Relaxed surfaces of Pt12Si5 (P4/n)

Miller indices refer to the conventional cell with roughly a = 13.6 Å, c = 5.6 Å. A slab's termination, or an adsorbate's site, needn't be the most stable one. Unless it was free, the lattice is the bulk crystal's, which may come from another functional.

A (221) slab (144 Pt and 60 Si atoms), relaxed in r2SCAN with the first 84 atoms held:
204
Lattice="17.4623 0 0 7.085 15.9604 0 0 0 25.7708" pbc="T T F"
Pt 4.731 1.618 10.814
Pt 16.08 12.526 10.768
Pt 16.9 15.238 10.785
Pt 17.233 3.333 10.857
Pt 12.322 4.217 10.885
Pt 11.976 11.58 10.887
Pt 7.064 12.465 10.915
Pt 7.397 0.559 10.987
Pt 8.217 3.272 11.004
Si 22.283 13.595 11.046
Pt 19.566 14.18 10.958
Si 5.814 3.78 11.088
Pt 3.398 4.076 11.074
Pt 15.844 6.069 11.166
Si 8.406 14.542 11.306
Si 13.474 6.484 11.429
Pt 12.971 8.857 11.424
Pt 10.811 14.055 11.396
Si 9.541 5.31 11.524
Pt 7.055 5.858 11.513
Pt 3.9 6.786 11.527
Pt 13.677 13.891 11.592
Pt 18.591 5.733 11.872
Si 17.924 8.189 11.886
Pt 21.788 15.676 12.122
Pt 17.432 0.404 12.166
Pt 6.496 8.551 12.216
Pt 15.65 8.717 12.197
Si 9.361 1.165 12.275
Pt 11.901 0.616 12.384
Pt 9.24 7.518 12.402
Si 4.052 9.067 12.398
Pt 19.135 10.371 12.388
Si 12.267 15.864 12.364
Pt 2.782 0.538 12.491
Pt 14.317 11.175 12.457
Pt 10.304 10.182 12.634
Pt 15.363 2.429 12.726
Si 12.972 2.757 12.694
Si 7.783 10.737 12.694
Pt 5.391 11.065 12.663
Pt 10.451 3.313 12.754
Pt 6.437 2.319 12.932
Pt 17.973 12.957 12.897
Pt 1.62 3.124 13.001
Si 16.702 4.427 12.991
Pt 11.515 5.976 12.987
Pt 8.854 12.879 13.005
Si 15.573 13.591 13.024
Si 11.393 12.329 13.113
Pt 5.104 4.777 13.192
Pt 14.259 4.944 13.172
Pt 20.785 13.091 13.222
Pt 23.514 13.778 13.266
Si 2.831 5.306 13.502
Pt 19.626 7.762 13.516
Pt 14.163 15.564 13.796
Pt 16.855 6.709 13.862
Pt 13.7 7.636 13.875
Si 11.214 8.184 13.864
Pt 7.784 4.638 13.964
Si 7.28 7.01 13.96
Pt 17.029 15.4 13.992
Si 19.434 14.912 14.082
Pt 4.911 7.425 14.222
Pt 17.356 9.419 14.315
Si 14.941 9.715 14.3
Si 23.019 15.86 14.342
Pt 12.538 10.223 14.384
Pt 13.357 12.935 14.401
Pt 8.274 15.275 14.43
Pt 13.69 1.03 14.473
Pt 8.779 1.914 14.501
Pt 8.433 9.277 14.503
Pt 20.984 10.162 14.531
Pt 4.674 0.969 14.62
Pt 16.023 11.877 14.574
Pt 10.94 14.217 14.604
Si 2.271 1.477 14.704
Pt 17.318 1.773 14.69
Si 18.74 11.292 14.662
Pt 12.301 3.766 14.782
Si 22.326 12.239 14.922
Pt 7.268 11.752 15.012
Si 5.855 4.715 7.241
Pt 8.194 4.227 7.279
Pt 3.566 5.185 7.54
Si 9.357 6.305 7.512
Pt 11.036 2.91 7.552
Pt 11.718 5.639 7.607
Pt 6.952 6.775 7.586
Pt 10.7 8.288 7.981
Pt 8.142 9.297 7.953
Pt 10.206 0.278 8.119
Pt 7.407 0.41 8.226
Si 13.032 7.579 8.217
Si 4.852 1.044 8.317
Pt 4.492 8.054 8.354
Pt 3.185 2.65 8.484
Si 8.808 2.316 8.593
Si 12.996 3.51 8.642
Si 21.344 10.51 8.604
Pt 10.262 10.926 8.649
Pt 19.08 11.059 8.636
Si 7.707 11.46 8.736
Pt 17.888 13.563 8.748
Pt 6.282 2.911 8.8
Pt 15.379 3.074 8.811
Pt 12.891 9.891 8.767
Pt 22.799 12.577 8.839
Si 15.637 14.359 8.813
Pt 17.994 1.662 8.889
Si 11.385 12.982 9.008
Pt 18.858 4.7 9.106
Si 16.537 5.124 9.087
Pt 14.115 5.617 9.11
Pt 13.885 12.701 9.129
Pt 9.044 13.37 9.117
Si 19.261 15.792 9.237
Si 20.194 6.687 9.286
Pt 15.149 8.264 9.277
Pt 9.949 4.636 9.351
Pt 12.407 15.045 9.401
Pt 21.635 15.207 9.359
Pt 2.677 0.097 9.5
Pt 5.257 5.5 9.504
Pt 6.89 15.093 9.542
Pt 17.82 7.292 9.593
Pt 8.719 7.149 9.699
Pt 5.927 9.992 9.683
Si 6.396 7.637 9.818
Si 14.811 10.497 10.124
Si 15.928 1.154 10.205
Pt 20.166 8.952 10.226
Pt 13.459 1.682 10.266
Pt 10.605 1.95 10.265
Pt 11.422 6.926 10.315
Si 10.869 9.336 10.335
Pt 17.201 9.932 10.263
Pt 8.5 9.796 10.642
Si 2.019 2.151 10.68
Pt 20.914 11.691 10.723
Si 18.449 12.055 10.662
Pt 9.389 6.577 15.029
Si 9.927 4.189 15.06
Pt 17.796 4.468 15.108
Si 6.03 2.959 15.152
Pt 3.57 3.53 15.194
Pt 10.156 11.603 15.191
Pt 14.921 3.562 15.594
Si 14.353 5.886 15.591
Pt 12.052 6.401 15.717
Pt 5.756 5.195 15.839
Pt 2.935 6.224 15.774
Pt 21.067 14.451 15.769
Pt 15.518 8 15.891
Pt 18.073 13.404 15.853
Si 12.883 14.811 15.866
Pt 23.743 14.156 15.984
Pt 15.459 14.461 16.045
Pt 10.785 8.868 16.057
Si 8.711 13.6 16.064
Si 17.986 6.752 16.183
Pt 19.345 8.768 16.248
Pt 11.771 0.117 16.281
Pt 6.922 0.962 16.278
Pt 6.737 7.89 16.252
Si 4.23 8.376 16.409
Pt 20.285 11.951 16.388
Si 9.464 0.522 16.524
Pt 15.388 1.021 16.59
Si 13.117 2.073 16.649
Pt 8.004 3.759 16.601
Pt 5.381 10.446 16.553
Pt 14.464 10.6 16.576
Pt 9.885 15.934 16.626
Si 7.763 10.022 16.728
Pt 1.581 2.408 16.818
Pt 10.646 2.612 16.755
Si 11.931 11.227 16.841
Pt 17.622 10.843 16.878
Si 16.811 3.012 16.955
Si 15.939 12.445 17.066
Pt 16.187 5.438 17.219
Pt 12.724 4.257 17.436
Pt 13.427 13.033 17.387
Pt 10.595 13.243 17.403
Pt 10.125 5.273 17.457
Si 3.775 4.481 17.599
Pt 18.916 4.976 17.669
Si 7.473 5.907 17.725
Pt 13.793 6.784 17.842
Pt 8.98 7.783 17.832
Pt 4.898 6.639 17.91
Si 11.385 7.259 17.909
Pt 17.215 8.327 17.881
Pt 9.694 10.552 17.857
Pt 3.952 2.126 17.96
Pt 12.185 15.496 17.967
Si 14.922 8.816 18.141
Pt 12.567 9.316 18.12
Pt 8.499 1.766 18.328
Si 6.168 1.676 18.469
Pt 5.988 4.083 18.49

A (101) slab (96 Pt and 40 Si atoms), relaxed in r2SCAN with the first 59 atoms held:
136
Lattice="13.4615 0 0 0 14.5651 0 0 0 24.7751" pbc="T T F"
Pt 3.607 3.364 10.415
Si 0.782 14.152 10.428
Si 10.096 8.538 10.473
Pt 3.867 10.883 10.646
Pt 10.597 3.619 10.69
Si 0.902 6.934 10.697
Si 4.89 13.174 10.832
Pt 7.224 13.709 10.776
Pt 10.338 10.897 11.02
Pt 1.394 1.766 11.076
Pt 1.097 4.541 11.17
Si 4.933 6.178 11.213
Pt 5.336 1.319 11.26
Pt 8.123 1.899 11.349
Pt 6.136 4.077 11.362
Pt 1.393 9.199 11.393
Pt 12.069 1.419 11.548
Pt 1.298 12.054 11.46
Pt 12.164 13.129 11.481
Pt 7.326 6.54 11.579
Pt 5.338 8.719 11.591
Si 8.528 4.439 11.727
Pt 8.125 9.298 11.68
Pt 12.365 6.077 11.77
Pt 12.067 8.852 11.865
Pt 3.124 14.286 11.921
Si 8.571 12.009 12.108
Si 12.56 3.684 12.244
Pt 6.238 11.474 12.164
Pt 2.864 6.999 12.25
Pt 9.595 14.3 12.295
Si 3.365 2.08 12.468
Pt 9.854 7.253 12.525
Si 12.68 11.031 12.513
Si 3.365 9.481 12.755
Pt 3.839 4.436 12.982
Pt 0.595 14.449 13.094
Pt 10.356 4.562 13.309
Pt 3.625 11.826 13.265
Pt 5.634 13.985 13.286
Si 7.633 0.786 13.441
Pt 1.384 3.043 13.558
Pt 10.57 11.968 13.585
Si 11.664 14.451 13.609
Pt 5.433 6.744 13.653
Pt 0.493 7.652 13.744
Si 7.512 8.212 13.677
Pt 7.995 3.183 13.826
Pt 5.346 2.167 13.92
Pt 1.264 10.484 13.871
Si 1.841 5.508 13.999
Si 11.621 7.234 14.082
Pt 12.197 2.257 14.209
Pt 8.115 10.575 14.161
Pt 12.968 5.089 14.337
Pt 5.466 9.558 14.254
Si 5.949 4.529 14.403
Pt 8.028 5.997 14.427
Si 1.798 12.856 14.472
Pt 3.078 4.815 7.424
Si 3.33 7.192 7.727
Pt 3.791 2.156 8.043
Pt 10.268 2.441 8.313
Pt 3.699 9.484 8.289
Pt 5.535 4.522 8.372
Si 7.373 13.197 8.415
Pt 1.393 0.755 8.48
Pt 10.356 9.812 8.526
Pt 5.399 11.804 8.498
Pt 0.466 5.409 8.593
Pt 8.007 0.907 8.698
Pt 1.324 8.064 8.687
Pt 0.358 12.531 8.685
Si 1.752 3.228 8.761
Si 7.417 6.004 8.762
Pt 5.31 14.546 8.775
Si 11.542 11.916 8.887
Pt 12.893 2.839 8.978
Si 11.649 5.005 9.012
Pt 12.169 0.154 9.061
Si 6.036 2.312 9.1
Pt 5.415 7.303 9.073
Pt 8.043 8.288 9.054
Pt 8.037 3.756 9.231
Si 1.828 10.641 9.223
Pt 2.995 13.183 9.263
Pt 12.058 7.423 9.382
Si 5.964 9.671 9.405
Pt 12.958 10.021 9.424
Pt 7.962 11.085 9.391
Pt 9.757 13.288 9.535
Pt 3.081 5.977 9.783
Pt 9.616 6.085 9.87
Si 10.104 1.046 10.135
Pt 3.017 0.695 14.459
Pt 12.038 9.673 14.482
Pt 8.026 13.302 14.62
Si 5.792 12.013 14.684
Pt 9.845 0.88 14.783
Pt 3.097 8.402 14.934
Pt 12.819 12.816 14.873
Pt 9.561 8.264 15.083
Si 10.033 3.334 15.343
Pt 3.574 5.702 15.596
Si 10.079 10.722 15.632
Si 0.486 2.01 15.941
Pt 10.553 5.772 15.922
Pt 3.773 12.937 15.917
Pt 7.171 1.512 16.009
Si 0.619 9.297 16.029
Si 4.857 0.769 16.103
Pt 1.263 4.215 16.326
Si 5.081 8.432 16.312
Pt 1.24 7.046 16.381
Pt 10.455 12.965 16.434
Pt 1.228 14.382 16.4
Pt 5.409 3.564 16.459
Pt 1.397 11.519 16.49
Pt 8.148 4.219 16.566
Pt 6.075 6.326 16.615
Pt 12.019 3.473 16.709
Pt 5.488 10.868 16.697
Pt 12.068 0.677 16.81
Pt 2.986 1.97 16.843
Si 8.422 6.689 16.75
Pt 12.145 7.985 16.841
Pt 6.316 13.517 16.777
Si 12.802 5.709 16.924
Pt 8.119 11.435 16.885
Si 8.608 14.335 16.891
Pt 12.239 10.783 17.013
Pt 7.354 8.805 17.082
Pt 9.672 1.937 17.24
Si 3.367 4.187 17.347
Si 12.882 13.036 17.283
Pt 9.958 9.399 17.484

A (201) slab (144 Pt and 60 Si atoms), relaxed in r2SCAN with the first 72 atoms held:
204
Lattice="13.4615 0 0 0 17.4623 0 0 0 26.9449" pbc="T T F"
Pt 10.356 8.683 11.162
Pt 3.124 3.649 11.26
Pt 10.338 0.144 11.397
Pt 1.298 1.379 11.477
Si 1.841 9.791 11.543
Pt 3.106 12.572 11.496
Pt 9.595 3.772 11.614
Si 10.096 15.191 11.569
Pt 1.384 7.305 11.847
Pt 8.028 10.384 11.809
Pt 9.622 12.788 11.77
Pt 12.968 9.49 11.99
Si 8.571 1.528 12.11
Pt 7.995 7.518 12.063
Si 5.949 8.974 12.218
Pt 6.238 1.033 12.321
Pt 0.595 4.15 12.334
Si 0.902 13.724 12.255
Pt 1.393 16.094 12.253
Si 7.633 5.113 12.4
Pt 5.346 6.574 12.451
Pt 8.125 16.273 12.499
Pt 5.338 15.693 12.584
Pt 5.634 3.763 12.654
Pt 12.197 6.746 12.701
Si 12.68 0.712 12.785
Si 11.664 4.303 12.825
Pt 12.067 15.901 12.807
Pt 3.607 10.23 13.037
Si 4.933 13.154 12.971
Pt 10.597 10.554 13.225
Pt 7.326 13.608 13.214
Pt 3.625 1.694 13.27
Pt 2.891 5.413 13.411
Pt 1.097 11.577 13.412
Pt 10.57 1.923 13.534
Si 10.096 8.033 13.472
Pt 12.365 13.221 13.533
Si 3.365 16.764 13.472
Pt 9.837 5.642 13.675
Pt 6.136 11.19 13.731
Pt 2.864 14.244 13.72
Pt 9.854 14.568 13.908
Si 8.528 11.643 13.974
Si 1.798 3.032 14.12
Pt 1.394 8.897 14.138
Pt 1.264 0.589 14.244
Si 0.782 6.623 14.16
Pt 7.828 3.572 14.291
Pt 5.336 8.524 14.446
Pt 8.123 9.104 14.361
Pt 8.115 0.761 14.494
Si 5.829 2.222 14.545
Pt 12.867 3.185 14.611
Pt 7.224 6.302 14.624
Pt 12.069 8.704 14.692
Si 12.56 11.073 14.69
Si 7.512 15.823 14.727
Si 4.89 5.807 14.835
Pt 5.466 17.279 14.882
Pt 0.493 15.307 14.955
Pt 12.077 0.03 15.098
Pt 5.433 14.413 15.136
Pt 3.839 12.009 15.175
Pt 3.867 3.563 15.331
Si 3.365 9.606 15.376
Pt 10.356 12.226 15.449
Si 11.621 15.007 15.402
Pt 12.164 5.956 15.468
Pt 3.124 7.191 15.548
Pt 10.338 3.687 15.685
Pt 3.106 16.114 15.783
Pt 10.432 13.744 7.326
Si 9.942 11.428 7.372
Si 1.744 6.233 7.518
Pt 8.045 6.726 7.543
Pt 9.468 9.101 7.618
Pt 1.365 3.635 7.771
Pt 0.803 15.694 7.797
Pt 9.168 17.42 7.768
Pt 3.762 5.123 7.946
Si 6.138 5.352 7.908
Pt 12.98 5.793 7.872
Si 8.6 15.115 7.882
Pt 8.059 3.878 7.983
Pt 1.184 12.748 8.042
Si 7.417 1.56 8.138
Pt 7.991 12.668 8.106
Pt 0.278 0.979 8.167
Pt 3.49 7.836 8.232
Pt 6.233 14.887 8.157
Pt 5.336 2.912 8.291
Pt 5.412 0.206 8.411
Pt 11.975 9.103 8.356
Si 0.534 10.429 8.424
Pt 5.268 12.13 8.37
Si 12.558 14.24 8.38
Pt 12.196 3.216 8.45
Pt 12.048 11.867 8.562
Si 11.463 0.591 8.65
Si 4.921 9.677 8.657
Pt 10.488 6.828 8.899
Pt 0.904 8.098 8.939
Pt 7.224 10.02 8.897
Pt 2.913 1.753 9.02
Pt 3.613 15.539 8.976
Si 10.188 4.467 9.076
Si 3.311 13.167 9.085
Pt 6.041 7.529 9.249
Pt 10.764 15.744 9.209
Pt 2.815 10.654 9.289
Pt 9.799 2.103 9.38
Si 8.448 8.032 9.627
Si 1.796 17.083 9.556
Pt 9.744 10.979 9.717
Si 0.773 3.096 9.928
Pt 1.509 5.454 9.86
Pt 8.115 5.575 10.124
Pt 1.387 14.448 10.103
Pt 7.673 17.416 10.068
Pt 5.321 5.035 10.19
Pt 8.156 14.637 10.249
Si 5.691 16.087 10.195
Si 12.42 7.651 10.294
Pt 7.221 2.734 10.414
Si 7.54 12.221 10.356
Pt 12.961 16.986 10.388
Si 4.831 2.158 10.546
Pt 12.101 5.226 10.454
Pt 0.495 11.64 10.655
Pt 5.543 13.67 10.693
Pt 12.133 13.867 10.798
Pt 3.851 8.466 10.894
Pt 5.389 10.841 10.861
Si 3.399 6.105 11.093
Si 11.6 11.418 11.115
Pt 3.774 17.439 11.058
Pt 12.145 2.401 11.196
Pt 1.316 4.934 15.749
Si 1.861 13.379 15.83
Si 10.063 1.23 15.851
Pt 9.687 7.359 15.887
Pt 1.329 10.931 16.147
Pt 8.072 13.956 16.084
Pt 9.611 16.332 16.051
Pt 7.918 11.127 16.251
Pt 12.967 13.157 16.289
Si 8.631 5.177 16.398
Pt 1.36 2.109 16.491
Pt 6.24 4.601 16.53
Pt 0.5 7.812 16.557
Si 5.921 12.576 16.589
Si 7.77 8.71 16.75
Pt 5.305 10.16 16.695
Si 1.042 17.146 16.651
Pt 5.347 1.76 16.821
Pt 8.141 2.3 16.755
Pt 12.075 10.349 16.842
Pt 5.789 7.381 16.877
Si 12.688 4.239 17.016
Pt 11.952 1.881 17.085
Pt 3.717 13.819 17.228
Si 5.013 16.765 17.318
Si 11.665 7.714 17.389
Pt 3.662 5.232 17.565
Pt 2.698 9.053 17.736
Pt 10.647 14.144 17.655
Pt 7.421 17.269 17.696
Si 3.274 2.868 17.869
Pt 10.548 5.582 17.925
Si 10.151 11.63 17.86
Pt 2.974 0.507 18.046
Pt 9.848 9.258 17.969
Pt 6.238 14.777 18.048
Pt 12.557 16.7 18.006
Si 1.999 6.744 18.295
Si 8.54 15.12 18.288
Pt 1.414 12.93 18.383
Pt 1.266 4.119 18.495
Pt 8.049 7.129 18.533
Si 12.928 14.369 18.521
Si 0.904 10.557 18.565
Pt 8.193 12.667 18.575
Pt 1.486 15.694 18.589
Pt 8.125 4.423 18.654
Pt 9.972 16.961 18.713
Si 6.045 5.775 18.807
Pt 13.183 6.356 18.778
Pt 7.228 9.91 18.788
Pt 5.471 12.13 18.839
Pt 12.278 12.05 18.903
Si 7.324 1.983 19.037
Pt 9.699 2.212 18.999
Pt 5.402 3.458 18.962
Pt 0.481 1.542 19.073
Pt 12.659 9.103 19.148
Si 4.861 9.683 19.062
Pt 12.096 3.7 19.174
Pt 4.293 7.378 19.177
Pt 3.993 15.696 19.327
Pt 5.416 0.609 19.402
Si 11.717 1.102 19.427
Pt 3.03 11.053 19.619
Si 3.52 13.37 19.573

A (211) slab (144 Pt and 60 Si atoms), relaxed in r2SCAN with the first 70 atoms held:
204
Lattice="14.5651 0 0 -4.2471 16.9379 0 0 0 26.3431" pbc="T T F"
Pt 3.367 7.569 11.063
Pt 2.703 4.91 11.195
Pt 2.402 2.086 11.634
Pt 9.944 4.973 11.609
Pt 9.476 14.496 11.664
Si 0.044 2.61 11.922
Pt -0.043 5.066 11.873
Si 12.159 5.838 11.892
Si 0.114 13.018 11.877
Si -1.711 16.257 11.869
Pt 0.357 0.199 12.012
Pt 12.253 3.299 12.043
Pt -2.257 13.806 12.031
Si 5.507 16.515 12.009
Pt 9.69 2.08 12.053
Pt 7.131 5.364 12.066
Pt 0.265 10.576 12.089
Pt 7.312 10.922 12.114
Si 7.208 2.785 12.15
Si 4.733 5.886 12.153
Pt -1.899 8.833 12.23
Pt 1.708 14.81 12.242
Pt 12.147 0.02 12.267
Pt 7.49 0.39 12.265
Pt 0.856 7.77 12.321
Si 10.126 9.384 12.285
Si 7.332 13.271 12.279
Pt 4.635 0.355 12.376
Pt 4.862 3.301 12.398
Pt 10.003 11.796 12.432
Pt 4.867 13.901 12.353
Pt 5.267 9.035 12.492
Pt 2.598 12.134 12.522
Si 2.556 9.649 12.562
Pt 8.025 8.338 12.897
Pt 10.488 7.261 13.446
Pt 1.35 3.464 13.821
Si 1.392 5.949 13.781
Pt 8.509 3.802 13.911
Pt -1.319 6.564 13.851
Pt -0.915 12.298 13.945
Pt 13.646 1.697 13.991
Pt 3.091 7.829 14.023
Pt -0.688 15.243 13.967
Pt 2.24 0.789 14.101
Si 11.181 2.328 14.064
Si 8.387 6.215 14.058
Pt 5.846 6.766 14.113
Pt -3.542 15.208 14.078
Pt 6.365 15.579 14.076
Pt 11.201 4.676 14.229
Si -0.786 9.712 14.191
Si 11.305 12.814 14.193
Pt 6.204 1.792 14.312
Pt 3.682 5.022 14.255
Pt 11.382 10.234 14.277
Pt 6.26 12.299 14.3
Pt 8.823 13.518 14.29
Pt 3.59 15.399 14.331
Si 8.758 16.021 14.334
Si 3.903 12.988 14.421
Si 3.833 2.581 14.466
Si 6.353 9.76 14.451
Pt 3.991 10.532 14.47
Si 1.411 16.28 14.475
Pt 9.037 1.102 14.679
Pt 8.568 10.625 14.734
Pt 1.545 13.512 14.709
Pt 1.244 10.689 15.148
Pt 0.58 8.029 15.28
Pt 0.266 15.943 7.639
Pt 11.958 1.766 7.77
Pt 1.917 1.886 7.816
Pt 4.753 2.084 7.785
Si -2.063 16.454 7.781
Pt 14.381 0.056 7.923
Si -0.382 2.487 7.9
Pt 3.273 4.679 7.859
Si 0.419 13.358 7.857
Pt 0.34 10.972 8.047
Pt 11.13 11.694 7.986
Pt -1.836 14.025 7.972
Pt 7.548 15.934 7.99
Si 5.067 16.62 8.049
Pt 9.127 2.054 8.117
Si 6.91 2.896 8.107
Pt 9.36 7.457 8.117
Pt 9.704 14.161 8.09
Pt 6.924 0.231 8.212
Pt 0.702 5.603 8.179
Pt 2.703 7.41 8.195
Si 2.591 9.88 8.166
Si 9.552 9.914 8.239
Pt 3.977 11.77 8.166
Si 7.49 13.301 8.161
Pt 5.341 14.239 8.219
Pt 2.53 14.334 8.173
Pt 7.149 5.507 8.28
Si 4.915 6.521 8.281
Si 11.63 6.479 8.336
Pt 11.859 8.829 8.317
Pt 7.292 10.82 8.329
Pt 4.93 9.03 8.406
Pt 12.802 4.39 8.707
Pt 10.011 4.775 8.668
Si 3.283 2.976 9.533
Pt 3.468 0.388 9.776
Si 10.997 2.963 9.825
Pt 0.76 3.462 9.79
Pt 10.588 0.588 9.938
Pt 5.109 4.617 9.924
Pt 1.115 9.045 9.864
Si -1.166 9.64 9.948
Pt -3.025 15.532 9.925
Si 9.071 16.072 9.901
Pt -1.13 7.016 10.008
Pt -1.344 12.049 10.017
Pt 1.62 12.26 9.993
Si 11.027 13.097 9.958
Pt 0.077 14.619 10.048
Pt 7.998 3.603 10.11
Si 8.459 6.367 10.124
Si 1.316 6.572 10.126
Pt 8.75 12.355 10.05
Si 3.705 13.282 10.142
Pt 13.29 1.533 10.172
Pt 5.823 12.263 10.227
Pt 4.058 15.669 10.224
Pt 5.89 1.838 10.312
Pt 6.137 7.323 10.328
Pt 8.417 9.02 10.255
Si 6.098 9.819 10.304
Si 1.717 16.381 10.296
Pt 10.994 10.362 10.363
Pt 10.727 7.403 10.647
Pt 3.653 10.349 10.582
Pt 6.953 14.844 10.572
Pt 7.786 8.195 15.696
Pt 11.559 0.754 15.771
Pt 0.294 5.249 15.761
Pt 7.519 5.236 15.98
Si 12.414 5.779 16.039
Pt 12.375 8.275 16.015
Pt -1.943 13.76 16.031
Si -2.017 16.155 16.047
Pt 12.69 3.336 16.116
Pt 10.096 6.579 16.088
Pt 10.207 16.867 16.12
Si 0.242 2.317 16.201
Si 2.631 9.026 16.217
Si 10.054 9.231 16.219
Pt 10.515 11.996 16.233
Pt 5.222 14.065 16.171
Pt 3.871 0.979 16.295
Pt 9.762 3.244 16.293
Pt 2.327 3.338 16.35
Pt 5.292 3.55 16.326
Pt 5.078 8.583 16.335
Pt 6.972 0.066 16.418
Si 7.485 2.501 16.385
Si 5.113 5.958 16.396
Pt -1.162 10.981 16.419
Pt 7.924 15.01 16.405
Si 5.194 16.464 16.442
Pt 2.832 6.554 16.479
Si 7.515 12.635 16.518
Pt 3.187 12.136 16.553
Pt 0.479 15.211 16.567
Si 0.665 12.623 16.81
Pt 5.711 11.208 17.636
Pt 8.501 10.824 17.675
Pt -0.982 6.568 17.937
Pt 11.221 4.778 18.014
Pt 6.653 6.77 18.026
Si 6.882 9.119 18.007
Pt 13.171 1.359 18.125
Si 8.96 5.685 18.104
Pt 1.244 8.188 18.148
Si -0.967 9.078 18.062
Pt 11.364 10.091 18.063
Pt -2.977 15.367 18.131
Pt 1.417 1.264 18.17
Si 11.022 2.297 18.182
Pt -0.03 3.828 18.177
Si 1.357 5.718 18.177
Pt 9.152 8.142 18.226
Pt 3.245 9.996 18.164
Si -2.963 12.702 18.236
Pt 9.386 13.544 18.226
Pt 8.808 1.438 18.253
Pt 3.608 4.626 18.296
Si 9.198 15.916 18.294
Pt 5.783 1.574 18.372
Pt 7.383 3.904 18.357
Si 4.33 13.111 18.444
Pt 4.131 15.542 18.42
Pt 6.717 16.602 18.353
Si 3.528 2.24 18.486
Pt 0.674 10.919 18.484
Pt 2.031 13.712 18.527
Pt -0.805 13.515 18.558
Pt 6.554 13.833 18.573
Si 1.763 16.082 18.562
Pt -0.566 16.594 18.704
